Relaxed point defects in AlGa11O18 (P3)

Each is one defect in a periodic cell, named by the atoms that it adds and removes. Nearby atoms may have rearranged, and its site needn't be the most stable one. Unless it was free, the lattice is the bulk crystal's, which may come from another functional.

One interstitial H atom (Al4Ga44HO72, charge +1), loosely relaxed in r2SCAN+rVV10:
121
Lattice="9.9137 0 0 4.9569 8.5856 0 0 0 13.3684" pbc="T T T"
Al 4.957 2.88 0.24
Al 9.91 2.873 0.244
Al 7.455 7.161 0.195
Al 12.369 7.154 0.226
O 3.211 0.08 1.079
O 8.084 0.083 1.082
O 0.94 1.487 1.111
O 5.883 1.507 1.103
O 8.251 2.734 1.111
O 3.291 2.765 1.084
O 5.677 4.398 1.104
O 10.635 4.372 1.1
O 3.438 5.814 1.104
O 8.372 5.793 1.097
O 10.723 7.026 1.099
O 5.817 7.108 1.157
Ga 9.783 0.06 1.821
Ga 4.964 0.001 1.895
Ga 7.441 4.307 1.898
Ga 12.396 4.331 1.894
Ga 2.536 1.515 2.449
H 6.707 7.902 2.428
Ga 7.408 1.453 2.509
Ga 4.966 5.728 2.524
Ga 9.914 5.723 2.503
O 6.63 8.501 3.229
O 6.461 0.01 3.332
O 4.209 1.302 3.328
O 9.18 1.27 3.317
O 1.74 2.989 3.323
O 6.685 3.003 3.336
O 3.981 4.304 3.33
O 8.938 4.294 3.336
O 6.694 5.608 3.348
O 11.641 5.588 3.327
O 4.231 7.317 3.324
O 9.177 7.272 3.347
Ga 9.925 2.854 4.133
Ga 12.383 7.148 4.139
Ga 4.953 2.867 4.153
Ga 7.517 7.074 4.285
Ga 4.974 0.002 4.738
Ga 2.483 4.291 4.737
Ga 7.439 4.26 4.742
Ga 14.808 8.556 4.772
O 10.692 1.511 5.507
O 5.709 1.562 5.568
O 8.427 2.832 5.558
O 3.453 2.857 5.565
O 10.67 4.143 5.566
O 5.712 4.164 5.572
O 8.186 5.807 5.619
O 13.152 5.857 5.555
O 10.885 7.141 5.569
O 5.94 7.164 5.561
O 8.207 8.437 5.591
O 13.111 8.451 5.571
Ga 2.483 1.423 6.391
Ga 7.426 1.43 6.406
Ga 4.959 5.721 6.397
Ga 9.929 5.707 6.408
Ga 4.953 2.862 6.973
Ga 9.912 2.858 6.967
Ga 12.387 7.149 6.973
Ga 7.441 7.153 7.032
O 1.721 0.128 7.812
O 6.684 0.125 7.813
O 3.981 1.43 7.808
O 8.945 1.428 7.798
O 1.721 2.726 7.795
O 6.682 2.733 7.808
O 4.201 4.417 7.809
O 9.167 4.41 7.818
O 6.455 5.722 7.816
O 11.419 5.718 7.809
O 4.203 7.027 7.801
O 9.168 7.019 7.825
Ga 4.959 0.003 8.636
Ga 2.474 4.286 8.632
Ga 7.437 4.288 8.636
Ga 14.864 8.584 8.636
Ga 2.473 1.434 9.208
Ga 7.432 1.432 9.215
Ga 4.948 5.72 9.212
Ga 9.914 5.722 9.222
O 3.451 0.012 10.047
O 3.218 2.991 10.05
O 5.694 7.281 10.049
O 8.411 0.009 10.052
O 0.753 1.301 10.053
O 5.712 1.301 10.052
O 8.175 2.986 10.057
O 5.93 4.302 10.054
O 10.889 4.299 10.055
O 3.232 5.595 10.057
O 8.186 5.589 10.055
O 10.658 7.282 10.052
Ga 4.953 2.865 10.844
Ga 7.43 7.16 10.825
Ga 12.388 7.159 10.844
Ga 9.908 2.865 10.85
Ga 4.953 0.003 11.461
Ga 9.909 0.007 11.462
Ga 7.429 4.302 11.469
Ga 12.388 4.297 11.465
O 4.228 1.583 12.295
O 9.18 1.576 12.314
O 6.429 2.889 12.307
O 11.385 2.878 12.304
O 4.201 4.142 12.301
O 9.156 4.14 12.305
O 6.694 5.883 12.309
O 11.663 5.872 12.305
O 8.913 7.163 12.286
O 13.878 7.178 12.318
O 6.686 8.436 12.29
O 11.635 8.434 12.29
Ga 2.479 1.437 13.063
Ga 7.417 1.443 13.082
Ga 4.949 5.723 13.092
Ga 9.911 5.724 13.093

One interstitial H atom (Al4Ga44HO72, charge -1), loosely relaxed in r2SCAN+rVV10:
121
Lattice="9.9137 0 0 4.9569 8.5856 0 0 0 13.3684" pbc="T T T"
Al 12.387 7.146 0.24
Al 4.962 2.843 0.256
Al 9.914 2.866 0.256
Al 7.417 7.14 0.257
O 3.201 0.069 1.057
O 8.157 0.059 1.096
O 0.939 1.467 1.059
O 5.923 1.485 1.125
O 3.283 2.728 1.059
O 8.258 2.728 1.107
O 5.671 4.345 1.108
O 10.608 4.377 1.126
O 3.409 5.767 1.096
O 8.365 5.776 1.107
O 5.762 6.988 1.126
O 10.727 7.024 1.096
Ga 2.472 4.272 1.878
Ga 7.431 4.283 1.896
Ga 4.963 8.579 1.879
Ga 9.901 8.584 1.879
Ga 2.473 1.421 2.405
Ga 7.432 1.42 2.505
Ga 4.952 5.713 2.505
Ga 9.91 5.716 2.505
O 1.502 0.004 3.311
O 4.186 1.287 3.31
O 9.158 1.289 3.326
O 1.733 2.97 3.31
O 6.687 2.979 3.336
O 3.976 4.283 3.326
O 8.933 4.29 3.335
O 6.674 5.579 3.336
O 11.634 5.578 3.328
O 4.208 7.275 3.328
O 9.159 7.275 3.326
O 11.409 8.581 3.329
Ga 4.946 2.84 4.136
Ga 9.922 2.85 4.136
Ga 12.388 7.144 4.13
Ga 7.425 7.155 4.136
Ga 2.479 4.272 4.72
Ga 7.431 4.283 4.727
Ga 4.959 8.584 4.722
Ga 9.899 8.576 4.72
O 5.698 1.546 5.56
O 10.67 1.546 5.576
O 3.442 2.846 5.575
O 8.409 2.853 5.557
O 10.668 4.148 5.56
O 5.705 4.15 5.557
O 8.18 5.844 5.557
O 13.14 5.841 5.552
O 10.884 7.143 5.552
O 5.928 7.152 5.561
O 13.14 8.446 5.552
O 8.182 8.455 5.574
Ga 7.429 1.421 6.372
Ga 4.955 5.713 6.372
Ga 9.909 5.709 6.372
Ga 2.475 1.42 6.462
Ga 4.945 2.85 6.972
Ga 9.916 2.844 6.972
Ga 12.388 7.143 6.956
Ga 7.434 7.153 6.972
O 1.738 0.112 7.838
O 6.672 0.113 7.788
O 3.977 1.437 7.836
O 8.913 1.415 7.775
O 1.709 2.712 7.838
O 6.676 2.727 7.797
O 4.207 4.432 7.775
O 9.157 4.404 7.798
O 6.462 5.716 7.797
O 11.421 5.708 7.788
O 4.201 7.023 7.788
O 9.174 6.998 7.774
Ga 2.482 4.28 8.607
Ga 7.432 4.284 8.629
Ga 9.904 8.568 8.606
Ga 14.863 8.582 8.607
Ga 7.432 1.419 9.198
Ga 4.952 5.714 9.198
Ga 9.911 5.716 9.198
Ga 2.474 1.418 9.438
O 5.715 1.285 10.038
O 10.527 1.297 9.988
O 8.168 2.981 10.041
O 3.296 3.091 9.988
O 5.935 4.296 10.04
O 10.886 4.295 10.039
O 8.192 5.572 10.042
O 13.149 5.609 10.037
O 5.693 7.269 10.039
O 10.681 7.255 10.036
O 8.469 8.457 9.986
O 13.338 8.569 10.036
Ga 4.979 2.85 10.863
Ga 9.899 2.876 10.865
Ga 7.417 7.122 10.865
Ga 12.389 7.144 10.85
H 2.472 1.416 11.193
Ga 12.399 4.306 11.447
Ga 9.926 8.555 11.445
Ga 14.84 8.572 11.447
Ga 7.431 4.284 11.457
O 9.179 1.571 12.297
O 6.464 2.88 12.305
O 4.209 4.126 12.297
O 9.13 4.147 12.306
O 6.699 5.821 12.307
O 11.654 5.871 12.3
O 13.858 7.145 12.3
O 8.906 7.153 12.296
O 11.652 8.419 12.3
O 4.385 1.554 12.35
O 11.32 3.01 12.354
O 6.588 8.284 12.354
Ga 2.475 1.42 12.836
Ga 7.435 1.425 13.095
Ga 4.953 5.711 13.095
Ga 9.906 5.716 13.095

One interstitial H atom (Al9Ga99HO162, atomic moments summing to 0.7 μB), relaxed in r2SCAN+rVV10:
271
Lattice="-14.8706 0 0 -7.4353 -12.8783 0 -7.4353 4.2928 13.3684" pbc="T T T"
Al -17.35 -10.015 0.246
Al -12.394 -10.015 0.245
Al -7.437 -10.018 0.246
Al -14.87 -5.723 0.245
Al -9.915 -5.725 0.244
Al -12.391 -1.431 0.246
Al -4.964 -5.732 0.252
Al -7.439 -1.422 0.251
Al -2.47 -1.432 0.252
O -21.365 -11.391 1.1
O -16.41 -11.388 1.101
O -11.452 -11.392 1.097
O -19.011 -10.143 1.099
O -14.055 -10.142 1.098
O -9.098 -10.144 1.098
O -16.629 -8.513 1.097
O -11.673 -8.514 1.098
O -6.717 -8.517 1.1
O -18.887 -7.099 1.1
O -13.93 -7.097 1.099
O -8.975 -7.1 1.099
O -16.533 -5.85 1.096
O -11.574 -5.851 1.098
O -6.621 -5.861 1.108
O -14.148 -4.221 1.097
O -9.193 -4.221 1.094
O -4.238 -4.224 1.095
O -16.399 -2.802 1.109
O -11.45 -2.806 1.099
O -6.496 -2.803 1.096
O -14.05 -1.558 1.1
O -9.098 -1.558 1.099
O -4.137 -1.558 1.096
O -11.671 0.072 1.098
O -6.723 0.079 1.107
O -1.757 0.072 1.099
Ga -19.829 -8.587 1.897
Ga -14.871 -8.584 1.895
Ga -9.915 -8.586 1.895
Ga -17.348 -4.29 1.893
Ga -12.391 -4.293 1.895
Ga -7.435 -4.295 1.892
Ga -14.869 -0.001 1.897
Ga -9.914 0.002 1.897
Ga -4.96 0 1.893
Ga -19.826 -11.449 2.504
Ga -14.869 -11.447 2.507
Ga -9.912 -11.448 2.503
Ga -17.347 -7.156 2.503
Ga -12.391 -7.156 2.504
Ga -7.436 -7.157 2.507
Ga -14.868 -2.864 2.506
Ga -9.913 -2.863 2.503
Ga -4.956 -2.863 2.499
O -23.06 -11.583 3.33
O -18.104 -11.583 3.331
O -13.146 -11.582 3.331
O -20.571 -9.89 3.33
O -15.614 -9.888 3.33
O -10.658 -9.89 3.329
O -18.325 -8.581 3.329
O -13.369 -8.581 3.329
O -8.413 -8.582 3.33
O -20.582 -7.291 3.331
O -15.625 -7.289 3.329
O -10.668 -7.29 3.33
O -18.093 -5.595 3.326
O -13.135 -5.596 3.329
O -8.18 -5.596 3.329
O -15.846 -4.29 3.329
O -10.889 -4.288 3.328
O -5.933 -4.288 3.326
O -18.104 -2.997 3.328
O -13.146 -2.997 3.33
O -8.188 -2.997 3.326
O -15.613 -1.303 3.331
O -10.658 -1.304 3.329
O -5.7 -1.305 3.327
O -13.368 0.005 3.33
O -8.413 0.005 3.33
O -3.455 0.004 3.326
Ga -22.304 -10.018 4.14
Ga -17.347 -10.017 4.14
Ga -12.39 -10.017 4.14
Ga -19.826 -5.725 4.138
Ga -14.868 -5.725 4.14
Ga -9.912 -5.726 4.139
Ga -17.347 -1.432 4.138
Ga -12.39 -1.433 4.14
Ga -7.433 -1.432 4.138
Ga -19.825 -8.587 4.732
Ga -14.868 -8.587 4.731
Ga -9.912 -8.588 4.731
Ga -17.347 -4.294 4.729
Ga -12.389 -4.295 4.731
Ga -7.433 -4.295 4.729
Ga -14.869 -0.002 4.732
Ga -9.911 -0.002 4.732
Ga -4.955 -0.002 4.73
O -23.808 -10.017 5.566
O -18.85 -10.016 5.567
O -13.894 -10.017 5.567
O -21.551 -8.717 5.568
O -16.594 -8.717 5.566
O -11.638 -8.717 5.567
O -19.075 -7.026 5.566
O -14.119 -7.027 5.567
O -9.162 -7.028 5.567
O -21.329 -5.724 5.565
O -16.372 -5.724 5.566
O -11.415 -5.725 5.566
O -19.073 -4.424 5.564
O -14.116 -4.424 5.567
O -9.159 -4.425 5.566
O -16.598 -2.735 5.565
O -11.641 -2.736 5.565
O -6.683 -2.735 5.564
O -18.851 -1.432 5.564
O -13.894 -1.432 5.568
O -8.936 -1.433 5.565
O -16.596 -0.132 5.566
O -11.638 -0.132 5.567
O -6.681 -0.132 5.565
O -14.119 1.558 5.567
O -9.162 1.558 5.568
O -4.206 1.558 5.566
Ga -22.305 -7.155 6.384
Ga -17.346 -7.155 6.383
Ga -12.391 -7.156 6.384
Ga -19.826 -2.864 6.383
Ga -14.871 -2.865 6.384
Ga -9.913 -2.866 6.382
Ga -17.349 1.43 6.383
Ga -12.391 1.429 6.381
Ga -7.433 1.429 6.384
Ga -22.306 -10.019 6.969
Ga -17.347 -10.017 6.969
Ga -12.392 -10.018 6.969
Ga -19.825 -5.723 6.966
Ga -14.869 -5.725 6.968
Ga -9.913 -5.726 6.968
Ga -17.351 -1.433 6.966
Ga -12.39 -1.435 6.969
Ga -7.432 -1.435 6.966
O -25.538 -10.146 7.809
O -20.577 -10.143 7.805
O -15.623 -10.148 7.809
O -23.056 -8.46 7.809
O -18.097 -8.454 7.802
O -13.143 -8.459 7.808
O -20.802 -7.151 7.807
O -15.844 -7.153 7.809
O -10.888 -7.154 7.808
O -23.059 -5.854 7.807
O -18.101 -5.853 7.807
O -13.145 -5.854 7.807
O -20.578 -4.167 7.807
O -15.621 -4.168 7.808
O -10.664 -4.169 7.809
O -18.324 -2.861 7.807
O -13.367 -2.861 7.809
O -8.409 -2.862 7.807
O -20.58 -1.561 7.807
O -15.626 -1.563 7.806
O -10.663 -1.567 7.801
O -18.101 0.126 7.807
O -13.146 0.126 7.805
O -8.183 0.124 7.806
O -15.851 1.431 7.802
O -10.887 1.428 7.805
O -5.931 1.433 7.808
Ga -24.786 -8.585 8.631
Ga -19.823 -8.578 8.624
Ga -14.871 -8.586 8.631
Ga -22.307 -4.294 8.63
Ga -17.349 -4.293 8.63
Ga -12.393 -4.295 8.631
Ga -19.829 0 8.63
Ga -14.879 -0.003 8.623
Ga -9.909 -0.009 8.622
Ga -22.308 -7.154 9.209
Ga -17.349 -7.155 9.21
Ga -12.393 -7.155 9.208
Ga -19.828 -2.862 9.207
Ga -14.872 -2.864 9.209
Ga -9.915 -2.865 9.209
Ga -17.351 1.431 9.209
Ga -12.392 1.43 9.198
Ga -7.435 1.431 9.21
O -21.328 -8.578 10.048
O -14.129 -1.304 10.049
O -9.16 -1.31 10.049
O -16.382 -0.001 10.049
O -11.406 -0.03 10.024
O -14.15 1.306 10.025
O -11.622 3.014 10.025
O -26.29 -8.578 10.05
O -16.367 -8.575 10.053
O -24.029 -7.287 10.051
O -19.072 -7.276 10.05
O -14.113 -7.286 10.05
O -21.563 -5.596 10.051
O -16.606 -5.597 10.052
O -11.647 -5.6 10.05
O -23.808 -4.286 10.051
O -18.85 -4.283 10.051
O -13.895 -4.287 10.051
O -21.548 -2.999 10.051
O -16.593 -2.997 10.05
O -11.635 -3.003 10.052
O -19.088 -1.305 10.051
O -21.329 0.007 10.051
O -19.072 1.297 10.051
O -9.158 1.294 10.05
O -16.612 2.992 10.053
O -6.691 2.989 10.051
Ga -24.785 -5.723 10.848
Ga -19.83 -5.715 10.849
Ga -14.873 -5.723 10.848
Ga -22.299 -1.434 10.848
Ga -17.357 -1.436 10.848
Ga -19.829 2.861 10.848
Ga -12.4 -1.446 10.854
Ga -14.881 2.875 10.854
Ga -9.9 2.864 10.854
H -12.395 1.429 11.202
Ga -24.793 -8.581 11.468
Ga -19.827 -8.572 11.462
Ga -14.865 -8.58 11.469
Ga -22.308 -4.292 11.469
Ga -17.349 -4.293 11.469
Ga -12.392 -4.301 11.469
Ga -19.828 0.002 11.469
Ga -14.884 -0.004 11.462
Ga -9.904 -0.008 11.463
O -28.008 -8.741 12.3
O -23.07 -8.734 12.302
O -18.098 -8.744 12.297
O -25.518 -7.005 12.3
O -20.56 -7.002 12.298
O -15.602 -7.009 12.3
O -23.308 -5.711 12.3
O -18.35 -5.712 12.3
O -13.395 -5.716 12.3
O -25.533 -4.448 12.3
O -20.578 -4.445 12.301
O -15.621 -4.45 12.3
O -23.037 -2.716 12.3
O -18.083 -2.719 12.3
O -13.122 -2.733 12.303
O -20.825 -1.42 12.3
O -15.878 -1.424 12.297
O -10.918 -1.419 12.297
O -23.048 -0.158 12.297
O -18.099 -0.156 12.299
O -13.176 -0.197 12.329
O -20.558 1.577 12.3
O -15.6 1.579 12.296
O -10.593 1.568 12.328
O -18.35 2.873 12.3
O -13.411 2.922 12.329
O -8.423 2.882 12.302
Ga -27.265 -7.154 13.1
Ga -22.309 -7.152 13.099
Ga -17.351 -7.155 13.097
Ga -24.787 -2.86 13.097
Ga -19.829 -2.861 13.099
Ga -14.874 -2.862 13.099
Ga -22.306 1.431 13.099
Ga -17.35 1.432 13.096
Ga -12.394 1.431 13.095
